Relaxed structures from a DFT study of the Σ67 (776)[1-10] symmetric tilt grain boundary in bcc Ta

They can include metastable forms and reference structures, such as a clean host or a free molecule. Learned potentials proposed many of the starting structures, and made any amorphous part.

One form of the boundary (Ta176), relaxed in r2SCAN:
176
Lattice="9.3474 0 0 0 13.5256 0 0 0 25.4641" pbc="T T T"
Ta 7.011 9.396 0.191
Ta 2.337 9.428 0.265
Ta 4.692 13.36 0.604
Ta 9.329 13.36 0.604
Ta 2.337 3.965 0.866
Ta 0.045 7.98 1.105
Ta 4.629 7.98 1.105
Ta 7.011 3.825 1.393
Ta 7.011 11.987 1.411
Ta 2.337 12.027 1.464
Ta 0.11 2.419 1.59
Ta 4.564 2.419 1.59
Ta 7.011 6.624 1.732
Ta 2.337 6.589 1.937
Ta 0.018 10.655 2.397
Ta 4.656 10.655 2.397
Ta 7.011 0.979 2.523
Ta 2.337 1.091 2.602
Ta 0.128 5.156 2.715
Ta 4.546 5.156 2.715
Ta 7.011 9.181 2.859
Ta 2.337 9.157 3.034
Ta 0.05 13.451 3.909
Ta 4.624 13.451 3.909
Ta 5.554 2.84 4.064
Ta 8.467 2.84 4.064
Ta 2.337 3.565 4.07
Ta 7.011 5.383 4.107
Ta 4.748 7.718 4.063
Ta 9.273 7.718 4.063
Ta 2.337 11.769 4.148
Ta 7.011 11.79 4.123
Ta 2.337 6.366 4.796
Ta 7.011 8.997 5.427
Ta 2.337 0.946 5.48
Ta 7.011 0.853 5.535
Ta 0.001 10.528 5.53
Ta 4.673 10.528 5.53
Ta 0.081 5.045 5.606
Ta 4.593 5.045 5.606
Ta 2.337 8.996 5.64
Ta 0.119 2.26 6.502
Ta 4.554 2.26 6.502
Ta 7.011 6.496 6.505
Ta 7.011 3.65 6.794
Ta 7.011 11.833 6.779
Ta 2.337 11.867 6.782
Ta 0.098 7.789 7.033
Ta 4.576 7.789 7.033
Ta 2.337 3.876 7.185
Ta 4.693 13.218 7.496
Ta 9.328 13.218 7.496
Ta 7.011 9.211 8.027
Ta 2.337 9.287 8.176
Ta 4.771 5.094 8.293
Ta 9.25 5.094 8.293
Ta 2.337 1.136 8.392
Ta 7.011 1.112 8.383
Ta 4.681 10.652 8.713
Ta 9.341 10.652 8.713
Ta 2.337 6.52 8.867
Ta 7.011 6.591 9.13
Ta 0.004 2.48 9.285
Ta 4.67 2.48 9.285
Ta 7.011 12.047 9.549
Ta 2.337 12.054 9.586
Ta 0.024 7.989 9.881
Ta 4.65 7.989 9.881
Ta 2.337 3.914 10.078
Ta 7.011 3.877 10.131
Ta 4.678 13.449 10.427
Ta 9.343 13.449 10.427
Ta 7.011 9.445 10.77
Ta 2.337 9.449 10.862
Ta 0.008 5.335 11.018
Ta 4.666 5.335 11.018
Ta 2.337 1.308 11.294
Ta 7.011 1.311 11.302
Ta 4.692 10.854 11.573
Ta 9.329 10.854 11.573
Ta 2.337 6.737 11.762
Ta 7.011 6.768 11.87
Ta 4.692 2.721 12.134
Ta 9.329 2.721 12.134
Ta 2.337 12.233 12.448
Ta 7.011 12.24 12.44
Ta 0.022 8.208 12.676
Ta 4.652 8.208 12.676
Ta 2.337 4.13 12.923
Ta 7.011 4.098 12.997
Ta 0.019 0.165 13.336
Ta 4.655 0.165 13.336
Ta 7.011 9.56 13.598
Ta 4.719 5.545 13.837
Ta 9.302 5.545 13.837
Ta 2.337 1.539 14.143
Ta 2.337 9.7 14.125
Ta 7.011 1.498 14.196
Ta 4.783 11.106 14.322
Ta 9.238 11.106 14.322
Ta 2.337 6.902 14.464
Ta 7.011 6.937 14.669
Ta 4.692 2.87 15.129
Ta 9.329 2.87 15.129
Ta 7.011 12.435 15.335
Ta 2.337 12.546 15.255
Ta 4.802 8.369 15.447
Ta 9.219 8.369 15.447
Ta 2.337 4.345 15.591
Ta 7.011 4.369 15.766
Ta 4.724 0.075 16.641
Ta 9.297 0.075 16.641
Ta 0.074 5.807 16.795
Ta 4.599 5.807 16.795
Ta 2.337 8.143 16.839
Ta 7.011 9.96 16.802
Ta 0.881 10.685 16.796
Ta 3.793 10.685 16.796
Ta 2.337 1.736 16.855
Ta 7.011 1.757 16.88
Ta 7.011 7.159 17.528
Ta 2.337 4.528 18.159
Ta 7.011 12.58 18.212
Ta -0.001 2.997 18.262
Ta 4.674 2.997 18.262
Ta 4.754 8.481 18.338
Ta 9.267 8.481 18.338
Ta 2.337 12.673 18.267
Ta 7.011 4.529 18.372
Ta 2.337 7.029 19.237
Ta 4.793 11.266 19.235
Ta 9.228 11.266 19.235
Ta 2.337 1.693 19.511
Ta 7.011 1.659 19.514
Ta 2.337 9.876 19.526
Ta 4.772 5.737 19.766
Ta 9.25 5.737 19.766
Ta 7.011 9.65 19.917
Ta 0.019 0.307 20.228
Ta 4.655 0.307 20.228
Ta 2.337 4.314 20.759
Ta 7.011 4.238 20.908
Ta 0.098 8.431 21.025
Ta 4.576 8.431 21.025
Ta 2.337 12.414 21.115
Ta 7.011 12.39 21.124
Ta 0.007 2.873 21.445
Ta 4.667 2.873 21.445
Ta 7.011 7.005 21.599
Ta 2.337 6.935 21.862
Ta 4.678 11.046 22.017
Ta 9.343 11.046 22.017
Ta 2.337 1.479 22.281
Ta 7.011 1.472 22.318
Ta 4.697 5.537 22.613
Ta 9.324 5.537 22.613
Ta 7.011 9.611 22.81
Ta 2.337 9.649 22.863
Ta 0.004 0.077 23.159
Ta 4.67 0.077 23.159
Ta 2.337 4.08 23.502
Ta 7.011 4.076 23.594
Ta 4.681 8.19 23.75
Ta 9.34 8.19 23.75
Ta 2.337 12.214 24.034
Ta 7.011 12.218 24.026
Ta 0.018 2.672 24.305
Ta 4.656 2.672 24.305
Ta 7.011 6.789 24.494
Ta 2.337 6.758 24.602
Ta 0.018 10.804 24.866
Ta 4.656 10.804 24.866
Ta 2.337 1.286 25.173
Ta 7.011 1.293 25.18
Ta 4.696 5.317 25.408
Ta 9.325 5.317 25.408

One form of the boundary (Ta176), relaxed in r2SCAN:
176
Lattice="9.3474 0 0 4.6737 13.5256 0 0 0 25.467" pbc="T T T"
Ta 4.691 12.15 0.116
Ta 9.33 12.15 0.116
Ta 2.337 2.716 0.347
Ta 7.011 2.738 0.384
Ta 4.668 6.716 0.758
Ta 9.353 6.716 0.758
Ta 11.684 10.704 1.029
Ta 7.011 10.707 1.092
Ta 4.667 1.272 1.256
Ta 9.355 1.272 1.256
Ta 2.337 5.316 1.63
Ta 7.011 5.335 1.605
Ta 4.667 9.297 1.887
Ta 9.354 9.297 1.887
Ta 7.011 13.393 1.979
Ta 11.684 13.368 2.097
Ta 4.685 3.912 2.446
Ta 9.336 3.912 2.446
Ta 7.011 7.921 2.795
Ta 11.684 7.915 2.783
Ta 4.692 11.935 2.927
Ta 9.33 11.935 2.927
Ta 2.337 2.503 3.125
Ta 7.011 2.502 3.175
Ta 4.696 6.475 3.679
Ta 9.326 6.475 3.679
Ta 11.684 10.589 3.9
Ta 4.722 1.089 4.087
Ta 9.299 1.089 4.087
Ta 2.337 5.122 4.409
Ta 7.011 5.079 4.39
Ta 7.011 10.437 4.409
Ta 7.011 13.218 4.637
Ta 4.553 9.065 4.675
Ta 9.468 9.065 4.675
Ta 11.684 13.205 4.913
Ta 4.658 3.772 5.584
Ta 9.363 3.772 5.584
Ta 7.011 7.634 5.625
Ta 2.337 2.195 5.734
Ta 11.684 7.713 5.694
Ta 4.545 11.843 5.713
Ta 9.477 11.843 5.713
Ta 7.011 2.252 5.84
Ta 2.337 4.977 7.048
Ta 7.011 5.042 7.039
Ta 4.61 0.943 7.068
Ta 9.411 0.943 7.068
Ta 5.558 9.601 7.12
Ta 8.463 9.601 7.12
Ta 11.684 10.316 7.068
Ta 7.011 12.158 7.087
Ta 4.62 6.676 7.268
Ta 9.401 6.676 7.268
Ta 11.684 13.165 7.824
Ta 2.337 2.385 8.31
Ta 7.011 2.414 8.395
Ta 7.011 7.712 8.64
Ta 11.684 7.836 8.567
Ta 4.611 11.875 8.6
Ta 9.411 11.875 8.6
Ta 4.643 3.882 8.76
Ta 9.379 3.882 8.76
Ta 7.011 13.404 9.444
Ta 4.564 9.12 9.587
Ta 9.458 9.12 9.587
Ta 2.337 5.242 9.735
Ta 7.011 5.196 9.739
Ta 7.011 10.541 9.826
Ta 4.786 1.148 10.003
Ta 9.235 1.148 10.003
Ta 11.684 10.774 10.195
Ta 4.689 6.571 10.581
Ta 9.333 6.571 10.581
Ta 2.337 2.597 10.952
Ta 7.011 2.667 11.011
Ta 4.764 11.997 11.278
Ta 9.257 11.997 11.278
Ta 7.011 8.017 11.468
Ta 11.684 8.031 11.466
Ta 4.67 4.008 11.765
Ta 9.352 4.008 11.765
Ta 11.684 13.438 11.88
Ta 7.011 13.5 12.084
Ta 4.671 9.379 12.337
Ta 9.35 9.379 12.337
Ta 2.337 5.413 12.598
Ta 7.011 5.415 12.649
Ta 4.691 1.375 12.85
Ta 9.33 1.375 12.85
Ta 7.011 10.788 13.117
Ta 11.684 10.809 13.081
Ta 4.668 6.81 13.491
Ta 9.353 6.81 13.491
Ta 2.337 2.822 13.762
Ta 7.011 2.819 13.826
Ta 4.667 12.254 13.99
Ta 9.355 12.254 13.99
Ta 7.011 8.19 14.338
Ta 11.684 8.21 14.364
Ta 4.667 4.228 14.621
Ta 9.354 4.228 14.621
Ta 7.011 0.133 14.712
Ta 2.337 0.157 14.83
Ta 4.685 9.614 15.179
Ta 9.336 9.614 15.179
Ta 2.337 5.61 15.517
Ta 7.011 5.605 15.529
Ta 4.692 1.59 15.66
Ta 9.33 1.59 15.66
Ta 7.011 11.023 15.908
Ta 11.684 11.023 15.858
Ta 4.696 7.05 16.413
Ta 9.326 7.05 16.413
Ta 2.337 2.937 16.634
Ta 4.722 12.436 16.82
Ta 9.299 12.436 16.82
Ta 7.011 3.089 17.142
Ta 7.011 8.447 17.123
Ta 11.684 8.403 17.143
Ta 7.011 0.308 17.37
Ta 4.553 4.46 17.408
Ta 9.468 4.46 17.408
Ta 2.337 0.321 17.647
Ta 4.658 9.753 18.318
Ta 9.363 9.753 18.318
Ta 4.545 1.683 18.447
Ta 9.477 1.683 18.447
Ta 2.337 5.813 18.428
Ta 7.011 5.891 18.359
Ta 11.684 11.331 18.467
Ta 7.011 11.273 18.574
Ta 7.011 1.368 19.821
Ta 2.337 3.209 19.801
Ta 7.011 8.483 19.772
Ta 11.684 8.548 19.781
Ta 4.61 12.583 19.801
Ta 9.411 12.583 19.801
Ta 5.558 3.924 19.854
Ta 8.463 3.924 19.854
Ta 4.62 6.849 20.001
Ta 9.401 6.849 20.001
Ta 2.337 0.361 20.558
Ta 11.684 11.14 21.043
Ta 7.011 11.112 21.129
Ta 4.611 1.65 21.334
Ta 9.411 1.65 21.334
Ta 2.337 5.69 21.3
Ta 7.011 5.814 21.374
Ta 4.643 9.644 21.494
Ta 9.379 9.644 21.494
Ta 7.011 0.121 22.178
Ta 4.564 4.406 22.32
Ta 9.458 4.406 22.32
Ta 7.011 8.329 22.472
Ta 11.684 8.284 22.468
Ta 7.011 2.984 22.56
Ta 4.786 12.378 22.736
Ta 9.235 12.378 22.736
Ta 2.337 2.751 22.929
Ta 4.689 6.955 23.315
Ta 9.333 6.955 23.315
Ta 7.011 10.859 23.744
Ta 11.684 10.928 23.685
Ta 4.764 1.528 24.012
Ta 9.257 1.528 24.012
Ta 2.337 5.494 24.2
Ta 7.011 5.509 24.201
Ta 4.67 9.518 24.498
Ta 9.352 9.518 24.498
Ta 2.337 0.087 24.613
Ta 7.011 0.026 24.818
Ta 4.671 4.147 25.071
Ta 9.35 4.147 25.071
Ta 11.684 8.112 25.332
Ta 7.011 8.111 25.383

One form of the boundary (Ta174), relaxed in r2SCAN:
174
Lattice="9.3474 0 0 0 13.5256 0 0 0 25.2106" pbc="T T T"
Ta 0 12.23 0.189
Ta 4.674 12.201 0.228
Ta 2.38 2.711 0.418
Ta 6.967 2.711 0.418
Ta 0 6.758 0.71
Ta 4.674 6.778 0.687
Ta 2.355 10.792 1.053
Ta 6.992 10.792 1.053
Ta 0 1.317 1.285
Ta 4.674 1.305 1.307
Ta 2.35 5.333 1.534
Ta 6.997 5.333 1.534
Ta 0 9.394 1.779
Ta 4.674 9.397 1.929
Ta 2.324 13.372 2.205
Ta 7.023 13.372 2.205
Ta 4.674 3.981 2.478
Ta 2.407 7.992 2.731
Ta 6.94 7.992 2.731
Ta 0 3.83 2.937
Ta 0 11.997 2.989
Ta 4.674 12.008 3.042
Ta 2.452 2.436 3.172
Ta 6.895 2.436 3.172
Ta 0 6.618 3.331
Ta 4.674 6.646 3.623
Ta 0 0.985 4.097
Ta 2.391 10.609 4.059
Ta 6.957 10.609 4.059
Ta 4.674 1.109 4.195
Ta 2.481 5.163 4.3
Ta 6.866 5.163 4.3
Ta 0 9.198 4.402
Ta 4.674 9.098 4.999
Ta 1.474 2.836 5.633
Ta 7.873 2.836 5.633
Ta 4.674 3.617 5.648
Ta 2.159 7.703 5.622
Ta 7.188 7.703 5.622
Ta 4.674 11.803 5.648
Ta 2.378 13.449 5.563
Ta 6.97 13.449 5.563
Ta 0 5.334 5.666
Ta 0 11.801 5.664
Ta 4.674 6.656 6.6
Ta 4.674 1.016 7.033
Ta 0 9.135 6.976
Ta 0 0.889 7.111
Ta 2.452 5.084 7.144
Ta 6.895 5.084 7.144
Ta 2.463 10.482 7.094
Ta 6.884 10.482 7.094
Ta 0 6.541 8.014
Ta 2.446 2.284 8.068
Ta 6.901 2.284 8.068
Ta 4.674 11.927 8.233
Ta 0 3.688 8.343
Ta 0 11.859 8.315
Ta 2.412 7.828 8.506
Ta 6.936 7.828 8.506
Ta 4.674 3.872 8.733
Ta 2.333 13.213 9.015
Ta 7.015 13.213 9.015
Ta 4.674 9.266 9.155
Ta 0 9.223 9.576
Ta 2.256 5.123 9.814
Ta 7.091 5.123 9.814
Ta 0 1.113 9.933
Ta 4.674 1.147 9.936
Ta 2.386 10.6 10.146
Ta 6.962 10.6 10.146
Ta 4.674 6.562 10.276
Ta 0 6.609 10.651
Ta 2.353 2.49 10.818
Ta 6.995 2.49 10.818
Ta 4.674 12.02 11.022
Ta 0 12.024 11.062
Ta 2.397 7.989 11.34
Ta 6.951 7.989 11.34
Ta 0 3.87 11.6
Ta 4.674 3.935 11.626
Ta 2.353 13.43 11.92
Ta 6.995 13.43 11.92
Ta 4.674 9.403 12.156
Ta 0 9.445 12.341
Ta 2.373 5.349 12.521
Ta 6.975 5.349 12.521
Ta 0 1.295 12.794
Ta 4.674 1.324 12.833
Ta 2.38 10.815 13.023
Ta 6.967 10.815 13.023
Ta 4.674 6.748 13.292
Ta 0 6.767 13.315
Ta 2.355 2.734 13.658
Ta 6.992 2.734 13.658
Ta 0 12.209 13.89
Ta 4.674 12.221 13.912
Ta 2.35 8.193 14.14
Ta 6.997 8.193 14.14
Ta 0 4.132 14.385
Ta 4.674 4.129 14.534
Ta 2.324 0.153 14.81
Ta 7.023 0.153 14.81
Ta 4.674 9.544 15.083
Ta 2.407 5.533 15.336
Ta 6.94 5.533 15.336
Ta 0 9.695 15.542
Ta 0 1.529 15.594
Ta 4.674 1.518 15.647
Ta 2.452 11.09 15.777
Ta 6.895 11.09 15.777
Ta 0 6.907 15.936
Ta 4.674 6.879 16.228
Ta 2.391 2.917 16.665
Ta 6.957 2.917 16.665
Ta 0 12.541 16.702
Ta 4.674 12.416 16.801
Ta 2.481 8.363 16.905
Ta 6.866 8.363 16.905
Ta 0 4.328 17.007
Ta 4.674 4.428 17.604
Ta 2.378 0.077 18.168
Ta 6.97 0.077 18.168
Ta 2.159 5.823 18.227
Ta 7.188 5.823 18.227
Ta 1.474 10.69 18.238
Ta 7.873 10.69 18.238
Ta 0 1.725 18.269
Ta 4.674 1.723 18.253
Ta 0 8.192 18.271
Ta 4.674 9.909 18.253
Ta 4.674 6.87 19.206
Ta 0 4.391 19.582
Ta 4.674 12.51 19.639
Ta 2.463 3.043 19.699
Ta 6.884 3.043 19.699
Ta 2.452 8.442 19.749
Ta 6.895 8.442 19.749
Ta 0 12.637 19.717
Ta 0 6.984 20.619
Ta 2.446 11.241 20.674
Ta 6.901 11.241 20.674
Ta 4.674 1.598 20.839
Ta 0 1.667 20.921
Ta 0 9.838 20.948
Ta 2.412 5.698 21.112
Ta 6.936 5.698 21.112
Ta 4.674 9.654 21.339
Ta 2.333 0.312 21.62
Ta 7.015 0.312 21.62
Ta 4.674 4.26 21.761
Ta 0 4.302 22.181
Ta 2.256 8.403 22.419
Ta 7.091 8.403 22.419
Ta 0 12.413 22.538
Ta 4.674 12.378 22.542
Ta 2.386 2.926 22.752
Ta 6.962 2.926 22.752
Ta 4.674 6.964 22.881
Ta 0 6.916 23.256
Ta 2.353 11.036 23.423
Ta 6.995 11.036 23.423
Ta 4.674 1.505 23.627
Ta 0 1.502 23.668
Ta 2.397 5.537 23.946
Ta 6.951 5.537 23.946
Ta 4.674 9.59 24.232
Ta 0 9.655 24.205
Ta 2.353 0.096 24.525
Ta 6.995 0.096 24.525
Ta 4.674 4.123 24.762
Ta 0 4.08 24.947
Ta 2.373 8.176 25.127
Ta 6.975 8.176 25.127

One form of the boundary (Ta94), relaxed in r2SCAN:
94
Lattice="4.6737 0 0 0 13.5256 0 0 0 27.0927" pbc="T T T"
Ta 1.168 3.279 0.128
Ta 3.505 7.279 0.418
Ta 1.168 11.38 0.654
Ta 3.505 1.858 0.93
Ta 1.168 5.882 1.359
Ta 3.505 9.987 1.494
Ta 1.168 0.464 1.823
Ta 3.505 4.42 2.04
Ta 1.168 8.591 2.138
Ta 3.505 12.531 2.685
Ta 1.168 3.095 3.099
Ta 3.505 7.019 3.234
Ta 1.168 11.145 3.505
Ta 3.505 1.552 3.675
Ta 3.505 9.741 4.516
Ta 1.168 8.227 4.627
Ta 3.505 4.176 4.675
Ta 1.168 0.181 4.765
Ta 1.168 5.536 5.194
Ta 3.505 12.299 5.695
Ta 3.505 6.943 6.124
Ta 1.168 10.939 6.214
Ta 3.505 1.464 6.262
Ta 1.168 2.978 6.373
Ta 1.168 8.315 7.214
Ta 3.505 4.383 7.384
Ta 1.168 0.256 7.655
Ta 3.505 9.858 7.79
Ta 1.168 5.768 8.204
Ta 3.505 1.828 8.751
Ta 1.168 11.183 8.849
Ta 3.505 7.226 9.066
Ta 1.168 3.224 9.395
Ta 3.505 12.645 9.53
Ta 1.168 8.621 9.959
Ta 3.505 4.617 10.235
Ta 1.168 0.516 10.471
Ta 3.505 10.042 10.761
Ta 1.168 6.038 11.088
Ta 3.505 1.957 11.406
Ta 1.168 11.446 11.641
Ta 3.505 7.439 11.984
Ta 1.168 3.381 12.218
Ta 3.505 12.849 12.452
Ta 1.168 8.842 12.795
Ta 3.505 4.806 13.029
Ta 1.168 0.725 13.348
Ta 3.505 10.247 13.674
Ta 1.168 6.246 13.964
Ta 3.505 2.145 14.2
Ta 1.168 11.667 14.476
Ta 3.505 7.643 14.906
Ta 1.168 3.539 15.04
Ta 3.505 13.062 15.37
Ta 1.168 9.106 15.586
Ta 3.505 4.935 15.685
Ta 1.168 0.995 16.231
Ta 3.505 10.431 16.645
Ta 1.168 6.507 16.78
Ta 3.505 2.38 17.052
Ta 1.168 11.973 17.221
Ta 1.168 3.785 18.062
Ta 3.505 5.299 18.173
Ta 1.168 9.35 18.221
Ta 3.505 13.345 18.311
Ta 3.505 7.989 18.74
Ta 1.168 1.227 19.242
Ta 1.168 6.582 19.671
Ta 3.505 2.587 19.761
Ta 1.168 12.061 19.809
Ta 3.505 10.548 19.92
Ta 3.505 5.21 20.761
Ta 1.168 9.143 20.93
Ta 3.505 13.269 21.202
Ta 1.168 3.668 21.336
Ta 3.505 7.757 21.751
Ta 1.168 11.698 22.297
Ta 3.505 2.343 22.396
Ta 1.168 6.299 22.612
Ta 3.505 10.301 22.942
Ta 1.168 0.88 23.076
Ta 3.505 4.905 23.505
Ta 1.168 8.908 23.781
Ta 3.505 13.009 24.018
Ta 1.168 3.484 24.307
Ta 3.505 7.488 24.634
Ta 1.168 11.569 24.952
Ta 3.505 2.08 25.187
Ta 1.168 6.086 25.53
Ta 3.505 10.144 25.764
Ta 1.168 0.677 25.998
Ta 3.505 4.683 26.341
Ta 1.168 8.72 26.576
Ta 3.505 12.8 26.894

One form of the boundary (Ta88), relaxed in r2SCAN:
88
Lattice="4.6737 0 0 0 13.5256 0 0 0 25.3701" pbc="T T T"
Ta 0 12.187 0.132
Ta 2.337 2.68 0.447
Ta 0 6.689 0.844
Ta 2.337 10.772 1.031
Ta 0 1.251 1.297
Ta 2.337 5.301 1.658
Ta 0 9.342 1.857
Ta 2.337 13.363 2.145
Ta 0 3.9 2.541
Ta 2.337 7.9 2.838
Ta 0 11.993 2.997
Ta 2.337 2.445 3.189
Ta 0 6.498 3.815
Ta 2.337 10.607 3.907
Ta 0 1.036 4.221
Ta 2.337 5.049 4.385
Ta 0 9.21 4.507
Ta 2.337 13.123 5.096
Ta 0 3.768 5.66
Ta 2.337 7.724 5.667
Ta 2.337 2.218 5.778
Ta 0 11.787 5.786
Ta 2.337 5.025 7
Ta 0 8.981 7.008
Ta 0 0.961 7.119
Ta 2.337 10.53 7.126
Ta 0 6.36 7.69
Ta 2.337 2.447 8.279
Ta 0 11.812 8.401
Ta 2.337 7.799 8.565
Ta 0 3.844 8.879
Ta 2.337 13.26 8.971
Ta 0 9.207 9.597
Ta 2.337 5.23 9.789
Ta 0 1.137 9.949
Ta 2.337 10.663 10.245
Ta 0 6.6 10.641
Ta 2.337 2.579 10.929
Ta 0 12.064 11.128
Ta 2.337 8.014 11.489
Ta 0 4.009 11.756
Ta 2.337 13.452 11.943
Ta 0 9.443 12.339
Ta 2.337 5.425 12.655
Ta 0 1.338 12.817
Ta 2.337 10.845 13.132
Ta 0 6.836 13.529
Ta 2.337 2.754 13.716
Ta 0 12.275 13.982
Ta 2.337 8.224 14.344
Ta 0 4.184 14.543
Ta 2.337 0.162 14.83
Ta 0 9.626 15.226
Ta 2.337 5.626 15.523
Ta 0 1.533 15.683
Ta 2.337 11.081 15.874
Ta 0 7.028 16.5
Ta 2.337 2.919 16.593
Ta 0 12.489 16.906
Ta 2.337 8.477 17.07
Ta 0 4.315 17.192
Ta 2.337 0.403 17.781
Ta 0 9.758 18.346
Ta 2.337 5.802 18.352
Ta 0 1.738 18.471
Ta 2.337 11.308 18.463
Ta 0 4.545 19.693
Ta 2.337 8.501 19.685
Ta 2.337 2.995 19.811
Ta 0 12.564 19.805
Ta 0 7.166 20.375
Ta 2.337 11.078 20.964
Ta 0 1.714 21.086
Ta 2.337 5.727 21.25
Ta 0 9.681 21.564
Ta 2.337 0.265 21.656
Ta 0 4.318 22.282
Ta 2.337 8.295 22.474
Ta 0 12.388 22.634
Ta 2.337 2.863 22.93
Ta 0 6.925 23.326
Ta 2.337 10.946 23.614
Ta 0 1.461 23.813
Ta 2.337 5.512 24.175
Ta 0 9.516 24.441
Ta 2.337 0.074 24.628
Ta 0 4.083 25.024
Ta 2.337 8.101 25.34

One form of the boundary (Ta86), relaxed in r2SCAN:
86
Lattice="4.6737 0 0 0 13.5256 0 0 0 24.7851" pbc="T T T"
Ta 2.337 2.467 0.348
Ta 0 11.894 0.259
Ta 0 6.486 0.813
Ta 2.337 10.472 1.182
Ta 0 1.025 1.27
Ta 2.337 5.069 1.494
Ta 0 9.073 2.05
Ta 2.337 13.101 2.203
Ta 0 3.693 2.432
Ta 2.337 7.672 2.824
Ta 2.337 2.205 3.057
Ta 0 11.707 3.067
Ta 0 6.328 3.921
Ta 2.337 4.838 4.137
Ta 2.337 10.283 4.086
Ta 0 0.853 4.157
Ta 0 8.959 5.072
Ta 2.337 12.952 5.129
Ta 2.337 2.144 5.635
Ta 0 3.719 5.59
Ta 2.337 7.587 5.551
Ta 0 11.638 5.754
Ta 2.337 5.1 6.735
Ta 0 1.087 7
Ta 2.337 10.496 7.046
Ta 0 6.644 7.26
Ta 2.337 2.67 8.101
Ta 2.337 7.968 8.236
Ta 0 12.079 8.24
Ta 0 4.093 8.688
Ta 2.337 0 8.843
Ta 0 9.42 8.927
Ta 2.337 5.464 9.497
Ta 0 1.414 9.809
Ta 2.337 10.84 9.896
Ta 0 6.863 10.284
Ta 2.337 2.857 10.756
Ta 0 12.299 10.874
Ta 2.337 8.242 11.084
Ta 0 4.269 11.564
Ta 2.337 0.195 11.748
Ta 0 9.642 11.89
Ta 2.337 5.674 12.376
Ta 0 1.632 12.652
Ta 2.337 11.059 12.741
Ta 0 7.039 13.206
Ta 2.337 3.054 13.574
Ta 0 12.501 13.663
Ta 2.337 8.456 13.887
Ta 0 4.452 14.443
Ta 2.337 0.425 14.595
Ta 0 9.832 14.825
Ta 2.337 5.853 15.216
Ta 2.337 11.32 15.45
Ta 0 1.819 15.46
Ta 0 7.197 16.314
Ta 2.337 3.243 16.478
Ta 2.337 8.688 16.53
Ta 0 12.673 16.549
Ta 2.337 0.574 17.522
Ta 0 4.567 17.465
Ta 2.337 5.938 17.943
Ta 0 9.807 17.983
Ta 2.337 11.382 18.027
Ta 0 1.888 18.147
Ta 2.337 8.425 19.127
Ta 2.337 3.029 19.438
Ta 0 12.438 19.393
Ta 0 6.881 19.653
Ta 2.337 10.856 20.493
Ta 0 1.447 20.632
Ta 2.337 5.558 20.629
Ta 0 9.432 21.08
Ta 2.337 0 21.236
Ta 0 4.105 21.32
Ta 2.337 8.061 21.89
Ta 0 12.111 22.202
Ta 2.337 2.686 22.289
Ta 0 6.662 22.677
Ta 2.337 10.668 23.148
Ta 0 1.226 23.266
Ta 2.337 5.284 23.477
Ta 0 9.256 23.957
Ta 2.337 13.331 24.141
Ta 0 3.884 24.283
Ta 2.337 7.852 24.769
